Relaxed structures: P41212 SiO2(100) on Pmc21 ScAlN2(110) [wurtzite (10-10)]

1 cell of SiO2(100) on 1 of ScAlN2(110), with [010] along [001]; the film is strained by −0.4% and −1.0% in the plane and +0.1% along its normal. The learned potential PET-MAD placed the film on the substrate, for up to three pairs of terminations. DFT then relaxed up to 6 Å on each side of the interface, with the rest of the substrate held and the rest of the film rigid, and the same atoms of each slab alone.

The interface (14 Al, 28 N, 32 O, 14 Sc and 16 Si atoms), relaxed in r2SCAN+rVV10:
104
Lattice="4.9339 0 0 0 6.7844 0 0 0 51.84" pbc="T T F"
Sc 2.516 4.677 6.718
N 4.404 1.122 6.835
N 4.497 4.73 6.877
Al 2.668 1.223 7.199
Sc 4.923 2.88 7.708
Al 0.035 6.357 7.684
N 1.935 6.409 7.651
N 2.164 2.896 7.812
N 4.607 6.376 9.646
N 4.436 2.754 9.736
Al 2.566 2.873 9.73
Sc 2.455 6.293 9.678
N 1.969 1.298 10.54
Al 0.078 1.21 10.61
N 2.157 4.477 10.697
Sc 4.924 4.517 10.653
Sc 2.464 1.184 12.538
N 4.626 1.225 12.514
N 4.437 4.391 12.641
Al 2.559 4.495 12.583
Al 0.092 2.847 13.508
N 1.97 2.951 13.45
N 2.159 6.117 13.577
Sc 4.931 6.158 13.554
Sc 2.464 2.81 15.434
N 4.626 2.852 15.411
N 4.437 6.018 15.538
Al 2.559 6.121 15.479
N 1.97 4.577 16.347
Al 0.092 4.473 16.405
N 2.159 0.959 16.474
Sc 4.931 1 16.45
Sc 2.464 4.436 18.33
N 4.626 4.478 18.307
N 4.437 0.86 18.434
Al 2.559 0.963 18.376
N 1.97 6.203 19.243
Sc 4.931 2.627 19.347
Al 0.092 6.1 19.301
N 2.159 2.585 19.37
Sc 2.47 6.083 21.216
N 4.624 6.101 21.183
N 4.44 2.502 21.346
Al 2.553 2.592 21.282
N 1.97 1.041 22.147
Al 0.09 0.924 22.177
N 2.155 4.249 22.241
Sc 4.933 4.284 22.235
N 4.617 0.828 24.075
Al 2.533 4.141 24.132
Sc 2.39 0.899 24.175
N 4.425 4.172 24.242
N 1.932 2.632 24.875
Al 0.122 2.508 24.961
Sc 4.735 5.881 25.215
N 2.181 5.73 25.297
O 4.619 2.363 26.666
Si 2.001 5.351 26.954
O 0.376 4.955 27.139
Si 4.402 3.605 27.617
O 2.88 4.15 27.563
O 2.296 6.659 27.873
O 4.778 3.3 29.153
Si 2.601 0.278 29.411
O 4.15 0.718 29.57
O 1.692 1.546 29.818
Si 0.15 1.964 30.012
O 2.27 5.793 30.353
O 4.841 2.348 31.558
Si 2.033 5.348 31.889
O 0.494 4.924 32.104
O 2.961 4.075 32.235
Si 4.5 3.65 32.45
O 2.389 6.608 32.831
O 4.715 3.219 33.988
Si 2.603 0.259 34.367
O 4.142 0.683 34.584
O 1.674 1.531 34.713
Si 0.135 1.956 34.929
O 2.248 5.781 35.308
O 4.857 2.389 36.466
Si 2.033 5.348 36.845
O 0.494 4.924 37.06
O 2.961 4.075 37.191
Si 4.5 3.65 37.406
O 2.389 6.608 37.787
O 4.715 3.219 38.944
Si 2.603 0.259 39.324
O 4.142 0.683 39.54
O 1.674 1.531 39.669
Si 0.135 1.956 39.885
O 2.248 5.781 40.264
O 4.869 2.4 41.432
Si 2.044 5.391 41.817
O 0.497 4.958 42.043
O 2.955 4.088 42.136
Si 4.491 3.692 42.336
O 2.424 6.682 42.7
O 4.731 3.126 43.863
Si 0.24 1.694 44.331
Si 2.584 6.734 44.359
O 4.139 0.559 44.565
O 1.736 1.408 44.663
O 2.218 5.466 45.116

The strained slab of P41212 SiO2(100) alone (32 O and 16 Si atoms), relaxed in r2SCAN+rVV10:
48
Lattice="4.9339 0 0 0 6.7844 0 0 0 32" pbc="T T F"
O 0.038 2.04 6.865
O 0.495 4.779 7.24
O 3.033 3.962 7.265
Si 4.568 3.34 7.547
Si 1.997 5.087 7.5
O 2.421 6.513 7.999
O 4.654 3.314 9.212
Si 2.619 0.307 9.524
O 4.151 0.704 9.753
O 1.677 1.573 9.808
Si 0.133 2.005 10.059
O 2.231 5.804 10.431
O 4.891 2.383 11.624
Si 2.038 5.355 11.975
O 0.499 4.931 12.19
O 2.966 4.082 12.322
Si 4.505 3.657 12.537
O 2.394 6.615 12.917
O 4.72 3.226 14.075
Si 2.608 0.266 14.454
O 4.147 0.69 14.67
O 1.679 1.538 14.799
Si 0.14 1.963 15.015
O 2.253 5.788 15.394
O 4.862 2.396 16.553
Si 2.038 5.355 16.931
O 0.499 4.931 17.146
O 2.966 4.082 17.278
Si 4.505 3.657 17.493
O 2.394 6.615 17.873
O 4.72 3.226 19.031
Si 2.608 0.266 19.41
O 4.147 0.69 19.626
O 1.679 1.538 19.755
Si 0.14 1.963 19.971
O 2.253 5.788 20.35
O 4.875 2.407 21.518
Si 2.049 5.398 21.903
O 0.502 4.965 22.13
O 2.96 4.095 22.222
Si 4.497 3.699 22.422
O 2.429 6.689 22.787
O 4.737 3.133 23.949
Si 0.245 1.701 24.418
Si 2.59 6.741 24.445
O 4.145 0.566 24.652
O 1.741 1.415 24.75
O 2.223 5.473 25.202
